Relaxed structures from a DFT study of these cases:
- the reaction CH3O3S* + H2O → MeSO3H + OH* at a full inhibitor layer of methanesulfonic acid (bound by MeSO3H + NH2* → CH3SO3* + NH3; 3.4 per nm²) on amorphous Si3N4 with 4.3 NH2 and 4.3 NH per nm²
- H2O adsorbed on a full inhibitor layer of methanesulfonic acid (bound by MeSO3H + NH2* → CH3SO3* + NH3; 3.4 per nm²) on amorphous Si3N4 with 4.3 NH2 and 4.3 NH per nm²

They can include metastable forms and reference structures, such as a clean host or a free molecule. Learned potentials proposed many of the starting structures, and made any amorphous part.

A slab (C4H34N42O13S4Si31), relaxed in r2SCAN+rVV10 with the first 39 atoms held:
128
Lattice="10.7284 0 0 0.5929 10.8538 0 0 0 27.5" pbc="T T F"
H 2.188 4.547 6
H 5.754 2.33 6.18
H 10.494 4.261 6.169
H 3.997 7.335 6.398
H 6.981 8.052 6.417
H 3.483 2.948 6.589
H 6.258 10.457 6.727
H 5.228 4.859 6.786
Si 1.007 4.577 6.898
H 1.956 8.568 7.009
H 10.335 1.802 7.178
N 3.734 6.919 7.282
Si 5.192 1.868 7.478
N 3.711 2.662 7.536
N 8.811 6.255 7.483
H 2.967 10.382 7.474
N 5.474 0.144 7.553
H 8.732 0.884 7.605
H 11.187 8.916 7.608
N 0.959 6.191 7.706
Si 7.428 7.49 7.714
N 8.138 0.096 7.828
Si 4.791 5.75 7.882
Si 2.231 7.385 7.867
N 10.335 8.554 8.019
N 1.193 3.546 8.275
Si 10.277 6.88 8.401
N 3.258 10.443 8.433
Si 10.619 2.415 8.501
N 6.178 6.616 8.522
Si 6.697 0.455 8.707
N 6.376 2.136 8.839
Si 2.889 3.427 8.774
Si 9.291 9.658 8.783
Si 8.696 4.95 8.914
N 7.897 8.588 8.904
N 9.094 3.269 8.985
N 3.942 4.813 9.137
N 2.371 7.853 9.543
Si 2.261 0.796 9.612
N 0.54 1.14 9.558
Si 3.484 9.261 9.637
Si 7.493 3.037 9.831
N 9.801 5.954 9.785
N 7.27 4.744 9.881
N 3.078 2.267 9.998
N 4.982 8.642 10.034
Si 6.639 8.92 10.043
Si 6.423 6.202 10.215
N 9.643 10.513 10.312
N 7.109 10.533 10.355
Si 3.94 5.088 10.83
N 3.417 10.564 10.803
Si 10.522 0.261 10.89
Si 1.965 7.067 11.102
N 7.054 7.586 11.086
N 5.012 6.293 11.235
N 2.311 5.336 11.29
N 7.759 2.48 11.456
Si 10.028 5.752 11.451
Si 8.434 10.31 11.52
Si 3.665 2.45 11.616
N 4.662 3.791 11.64
Si 4.689 7.942 11.647
N 0.962 9.684 11.611
N 11.108 7.051 11.731
N 10.522 4.119 11.838
N 3.025 7.989 12.139
N 4.746 1.249 12.178
N 10.48 1.364 12.255
Si 9.418 2.777 12.315
Si 1.445 4.236 12.328
Si 4.375 10.689 12.252
Si 10.654 8.562 12.427
N 8.974 8.847 12.372
Si 6.445 1.717 12.459
N 8.713 6.012 12.509
Si 7.942 7.5 12.505
N 2.221 2.705 12.572
H 4.898 4.107 12.578
N 5.264 9.263 12.625
Si 2.132 9.35 12.849
N 7.359 0.357 12.879
Si 1.277 1.381 13.172
H 8.597 5.353 13.275
N 2.922 10.837 13.298
H 5.337 9.156 13.641
H 7.607 0.069 13.813
O 6.242 2.726 13.807
N 9.015 3.233 13.912
O 1.341 4.93 13.887
O 7.045 7.563 13.938
N 0.869 8.763 13.87
O 3.765 5.2 14.2
H 9.766 3.685 14.421
H 8.58 2.552 14.522
H 1.042 8.015 14.532
O 0.887 1.842 14.735
S 2.497 5.359 14.866
H 9.261 8.949 15.13
O 9.711 0.4 15.344
S 5.915 2.302 15.283
O 4.541 1.875 15.385
O 2.161 6.645 15.401
S 7.525 7.364 15.429
O 8.433 6.255 15.492
O 4.865 9.666 15.484
H 5.452 4.568 15.64
O 6.914 1.365 15.726
H 7.719 9.701 15.665
H 2.691 3.215 15.786
C 8.393 8.853 15.782
H 5.08 10.567 15.757
S 10.785 1.166 15.899
H 7.174 4.164 15.921
H 2.17 10.226 15.855
C 6.144 3.848 16.076
H 5.302 9.05 16.086
C 2.363 4.181 16.159
O 6.331 7.318 16.226
H 1.332 4.147 16.505
C 1.255 0.089 16.607
O 10.489 2.226 16.816
H 8.718 8.775 16.819
H 2.095 0.691 16.948
H 3.022 4.537 16.951
H 5.941 3.69 17.134
H 1.363 10.442 17.444

A slab (C4H34N42O13S4Si31), relaxed in r2SCAN+rVV10 with the first 39 atoms held:
128
Lattice="10.7284 0 0 0.5929 10.8538 0 0 0 27.5" pbc="T T F"
H 2.188 4.547 6
H 5.754 2.33 6.18
H 10.494 4.261 6.169
H 3.997 7.335 6.398
H 6.981 8.052 6.417
H 3.483 2.948 6.589
H 6.258 10.457 6.727
H 5.228 4.859 6.786
Si 1.007 4.577 6.898
H 1.956 8.568 7.009
H 10.335 1.802 7.178
N 3.734 6.919 7.282
Si 5.192 1.868 7.478
N 3.711 2.662 7.536
N 8.811 6.255 7.483
H 2.967 10.382 7.474
N 5.474 0.144 7.553
H 8.732 0.884 7.605
H 11.187 8.916 7.608
N 0.959 6.191 7.706
Si 7.428 7.49 7.714
N 8.138 0.096 7.828
Si 4.791 5.75 7.882
Si 2.231 7.385 7.867
N 10.335 8.554 8.019
N 1.193 3.546 8.275
Si 10.277 6.88 8.401
N 3.258 10.443 8.433
Si 10.619 2.415 8.501
N 6.178 6.616 8.522
Si 6.697 0.455 8.707
N 6.376 2.136 8.839
Si 2.889 3.427 8.774
Si 9.291 9.658 8.783
Si 8.696 4.95 8.914
N 7.897 8.588 8.904
N 9.094 3.269 8.985
N 3.942 4.813 9.137
N 2.371 7.853 9.543
Si 2.266 0.801 9.613
N 0.544 1.142 9.554
Si 3.481 9.262 9.637
Si 7.487 3.037 9.835
N 9.798 5.962 9.785
N 7.272 4.744 9.89
N 3.078 2.276 10.011
N 4.981 8.646 10.031
Si 6.637 8.919 10.035
Si 6.418 6.202 10.212
N 7.11 10.53 10.343
N 9.651 10.513 10.302
Si 3.936 5.09 10.835
N 3.421 10.567 10.801
Si 10.526 0.266 10.886
Si 1.967 7.076 11.107
N 7.046 7.586 11.083
N 5.008 6.297 11.231
N 2.312 5.345 11.3
Si 10.037 5.761 11.449
N 7.744 2.475 11.464
Si 8.443 10.3 11.499
Si 3.658 2.459 11.637
Si 4.69 7.948 11.642
N 0.969 9.695 11.612
N 4.65 3.804 11.677
N 11.111 7.064 11.734
N 10.53 4.116 11.79
N 3.027 8 12.14
N 4.744 1.255 12.189
N 10.474 1.377 12.242
Si 9.414 2.789 12.286
Si 1.433 4.244 12.328
Si 4.374 10.695 12.251
Si 10.657 8.576 12.432
N 8.972 8.836 12.356
Si 6.455 1.681 12.474
N 8.746 6.028 12.538
Si 7.94 7.494 12.497
N 2.211 2.716 12.594
H 4.865 4.129 12.62
N 5.266 9.268 12.631
N 7.41 0.349 12.858
Si 2.139 9.363 12.856
Si 1.259 1.387 13.172
H 8.516 5.263 13.177
N 2.33 0.004 13.295
H 5.239 9.104 13.641
H 7.974 10.729 13.748
N 8.997 3.352 13.833
O 6.289 2.559 13.93
O 1.252 4.938 13.88
O 7.033 7.566 13.927
N 0.87 8.796 13.874
O 3.649 5.285 14.305
H 8.272 2.938 14.389
H 9.738 3.717 14.414
H 1.059 8.062 14.548
O 0.791 1.8 14.731
S 2.356 5.398 14.915
H 9.672 7.115 15.069
O 5.744 0.501 15.194
S 5.638 1.941 15.234
O 9.491 0.472 15.275
O 7.411 5.56 15.289
O 4.334 2.497 15.408
O 1.945 6.671 15.439
S 7.344 6.99 15.357
O 4.229 9.211 15.446
H 4.74 10.026 15.548
H 8.973 8.701 15.552
C 8.953 7.623 15.711
H 2.348 3.242 15.841
S 10.598 1.176 15.851
H 4.785 8.535 15.86
H 1.892 10.161 15.878
C 2.144 4.237 16.212
H 7.709 2.11 16.339
O 6.401 7.591 16.254
H 6.775 3.653 16.353
C 6.727 2.57 16.46
C 0.975 0.042 16.613
H 1.125 4.326 16.58
O 10.313 2.257 16.753
H 9.154 7.382 16.754
H 1.824 0.601 17
H 2.866 4.512 16.981
H 6.297 2.288 17.419
H 1.017 10.418 17.422

A slab (C3H30N42O10S3Si31), relaxed in r2SCAN+rVV10 with the first 39 atoms held:
119
Lattice="10.7284 0 0 0.5929 10.8538 0 0 0 27.5" pbc="T T F"
H 2.188 4.547 6
H 5.754 2.33 6.18
H 10.494 4.261 6.169
H 3.997 7.335 6.398
H 6.981 8.052 6.417
H 3.483 2.948 6.589
H 6.258 10.457 6.727
H 5.228 4.859 6.786
Si 1.007 4.577 6.898
H 1.956 8.568 7.009
H 10.335 1.802 7.178
N 3.734 6.919 7.282
Si 5.192 1.868 7.478
N 3.711 2.662 7.536
N 8.811 6.255 7.483
H 2.967 10.382 7.474
N 5.474 0.144 7.553
H 8.732 0.884 7.605
H 11.187 8.916 7.608
N 0.959 6.191 7.706
Si 7.428 7.49 7.714
N 8.138 0.096 7.828
Si 4.791 5.75 7.882
Si 2.231 7.385 7.867
N 10.335 8.554 8.019
N 1.193 3.546 8.275
Si 10.277 6.88 8.401
N 3.258 10.443 8.433
Si 10.619 2.415 8.501
N 6.178 6.616 8.522
Si 6.697 0.455 8.707
N 6.376 2.136 8.839
Si 2.889 3.427 8.774
Si 9.291 9.658 8.783
Si 8.696 4.95 8.914
N 7.897 8.588 8.904
N 9.094 3.269 8.985
N 3.942 4.813 9.137
N 2.371 7.853 9.543
Si 2.262 0.797 9.618
N 0.539 1.138 9.564
Si 3.475 9.261 9.642
Si 7.491 3.036 9.834
N 9.795 5.975 9.778
N 7.271 4.747 9.885
N 3.082 2.269 10.002
N 4.974 8.633 10.001
Si 6.62 8.931 10.014
Si 6.41 6.2 10.215
N 7.102 10.534 10.349
N 9.648 10.507 10.303
Si 3.929 5.079 10.83
N 3.407 10.564 10.816
Si 10.52 0.257 10.895
Si 1.993 7.064 11.107
N 6.972 7.628 11.126
N 5.008 6.277 11.236
N 2.312 5.336 11.282
Si 10.052 5.735 11.425
N 7.753 2.468 11.458
Si 8.437 10.282 11.495
Si 3.635 2.448 11.638
Si 4.756 7.946 11.644
N 0.959 9.675 11.625
N 4.635 3.789 11.667
N 10.535 4.096 11.742
N 0.407 7.027 11.767
N 3.064 8.01 12.128
N 4.729 1.252 12.203
N 10.438 1.357 12.259
Si 9.42 2.807 12.269
N 8.99 8.814 12.325
Si 4.341 10.703 12.288
Si 1.434 4.247 12.363
N 8.712 5.984 12.449
Si 10.66 8.545 12.439
Si 6.44 1.684 12.455
Si 7.964 7.473 12.484
N 2.179 2.685 12.567
H 4.909 4.092 12.598
N 5.203 9.278 12.682
Si 2.145 9.347 12.849
N 7.276 0.257 12.865
H 6.091 9.445 13.132
Si 1.233 1.387 13.188
H 8.565 5.259 13.156
N 2.893 10.845 13.324
H 7.831 0.217 13.714
O 6.361 2.658 13.829
N 9.03 3.394 13.828
O 1.384 4.861 13.882
H 1.077 5.77 13.947
O 7.055 7.527 13.901
N 0.884 8.766 13.878
H 8.372 2.921 14.424
H 9.819 3.725 14.373
H 0.931 8.117 14.648
O 0.751 1.794 14.744
O 4.247 3.117 14.97
O 9.405 0.486 15.132
S 5.461 2.377 15.118
O 9.097 7.269 15.246
O 5.403 0.958 15.341
S 7.672 7.417 15.361
H 7.89 9.751 15.48
S 10.463 1.208 15.788
H 6.229 9.201 15.871
H 1.693 10.175 15.931
C 7.292 9.008 16.003
H 6.641 4.17 16.081
O 6.917 6.425 16.061
C 6.476 3.126 16.343
H 7.413 2.576 16.426
C 0.764 0.068 16.647
O 10.099 2.285 16.656
H 1.601 0.621 17.067
H 7.552 8.988 17.06
H 5.916 3.059 17.275
H 0.751 10.468 17.429

A slab (C3H30N42O10S3Si31), relaxed in r2SCAN+rVV10 with the first 39 atoms held:
119
Lattice="10.7284 0 0 0.5929 10.8538 0 0 0 27.5" pbc="T T F"
H 2.188 4.547 6
H 5.754 2.33 6.18
H 10.494 4.26 6.169
H 3.997 7.335 6.398
H 6.981 8.052 6.418
H 3.483 2.948 6.589
H 6.258 10.457 6.727
H 5.228 4.858 6.786
Si 1.007 4.578 6.898
H 1.956 8.568 7.009
H 10.335 1.802 7.178
N 3.734 6.919 7.282
Si 5.192 1.868 7.478
N 3.711 2.662 7.536
N 8.811 6.255 7.483
H 2.967 10.382 7.474
N 5.474 0.144 7.553
H 8.732 0.884 7.606
H 11.187 8.916 7.608
N 0.959 6.191 7.706
Si 7.428 7.49 7.714
N 8.138 0.096 7.828
Si 4.791 5.75 7.882
Si 2.231 7.385 7.867
N 10.335 8.554 8.019
N 1.193 3.546 8.275
Si 10.277 6.88 8.401
N 3.258 10.443 8.433
Si 10.619 2.415 8.501
N 6.178 6.616 8.522
Si 6.696 0.455 8.708
N 6.376 2.136 8.839
Si 2.89 3.427 8.774
Si 9.291 9.658 8.783
Si 8.696 4.95 8.914
N 7.897 8.588 8.904
N 9.094 3.269 8.985
N 3.942 4.813 9.137
N 2.371 7.853 9.543
Si 2.259 0.796 9.615
N 0.536 1.14 9.566
Si 3.475 9.261 9.642
Si 7.491 3.036 9.834
N 9.795 5.968 9.777
N 7.27 4.746 9.883
N 3.084 2.265 9.995
N 4.975 8.633 10
Si 6.621 8.931 10.014
Si 6.413 6.201 10.215
N 9.646 10.506 10.307
N 7.102 10.534 10.353
Si 3.931 5.08 10.829
N 3.405 10.566 10.815
Si 10.515 0.263 10.899
Si 1.993 7.063 11.109
N 6.977 7.628 11.123
N 5.01 6.277 11.237
N 2.317 5.333 11.298
Si 10.056 5.748 11.43
N 7.755 2.473 11.461
Si 8.436 10.284 11.501
Si 3.642 2.442 11.624
Si 4.756 7.947 11.642
N 0.953 9.693 11.645
N 4.641 3.783 11.653
N 0.401 7.048 11.73
N 10.539 4.113 11.769
N 3.067 8.012 12.123
N 4.731 1.249 12.201
N 10.435 1.368 12.261
Si 9.42 2.818 12.28
N 8.986 8.821 12.343
Si 4.335 10.701 12.288
Si 1.437 4.239 12.369
Si 10.662 8.542 12.441
Si 6.438 1.69 12.452
N 8.716 5.995 12.457
Si 7.959 7.478 12.49
N 2.19 2.67 12.555
H 4.923 4.086 12.581
N 5.202 9.279 12.683
N 7.272 0.265 12.874
Si 2.141 9.335 12.856
H 6.106 9.46 13.094
Si 1.236 1.377 13.18
H 8.58 5.28 13.175
N 2.891 10.836 13.327
H 7.853 0.243 13.707
O 6.35 2.682 13.82
N 9.029 3.4 13.841
O 1.337 4.857 13.888
O 7.01 7.519 13.877
N 0.896 8.718 13.884
H 9.815 3.769 14.365
H 8.407 2.901 14.454
H 2.047 4.576 14.477
H 0.999 7.935 14.517
O 0.77 1.789 14.744
O 4.26 3.389 14.862
O 9.382 0.545 15.129
S 5.393 2.533 15.077
O 8.959 7.275 15.349
O 5.177 1.141 15.352
S 7.537 7.459 15.372
H 7.798 9.791 15.411
H 6.104 9.292 15.727
S 10.476 1.208 15.79
C 7.153 9.084 15.927
H 1.561 10.08 15.871
H 6.675 4.254 16.041
O 6.712 6.515 16.062
C 6.427 3.229 16.316
H 7.316 2.609 16.431
C 0.735 0 16.6
O 10.167 2.278 16.688
H 1.631 0.487 16.978
H 7.353 9.103 16.997
H 5.841 3.221 17.234
H 0.726 10.45 17.413
